Relaxed crystal structures

Na3MnF6 (P-1), relaxed in r2SCAN+U:
{"group": "P-1", "cell": {"a": 5.492, "b": 5.776, "c": 7.787, "alpha": 89.59, "beta": 91.97, "gamma": 93.12}, "sites": [["Mn", "1a", 0, 0, 0], ["Mn", "1h", 0.5, 0.5, 0.5], ["Na", "1b", 0, 0, 0.5], ["Na", "1e", 0.5, 0.5, 0], ["Na", "2i", 0.5108, 0.9436, 0.2374], ["Na", "2i", 0.9638, 0.43, 0.2577], ["F", "2i", 0.1211, 0.0655, 0.2222], ["F", "2i", 0.7025, 0.1896, 0.0497], ["F", "2i", 0.1681, 0.2702, 0.9191], ["F", "2i", 0.3771, 0.5532, 0.2753], ["F", "2i", 0.7847, 0.6715, 0.4492], ["F", "2i", 0.3214, 0.7926, 0.5741]]}

Na2Mn3F12 (P312), relaxed in r2SCAN+U:
{"group": "P312", "cell": {"a": 5.114, "c": 9.202}, "sites": [["Mn", "1a", 0, 0, 0], ["Mn", "2i", "2/3", "1/3", 0.2449], ["Na", "1b", 0, 0, 0.5], ["Na", "1d", "1/3", "2/3", 0.5], ["F", "6l", 0.3598, 0.0549, 0.1309], ["F", "6l", 0.3824, 0.3428, 0.3588]]}
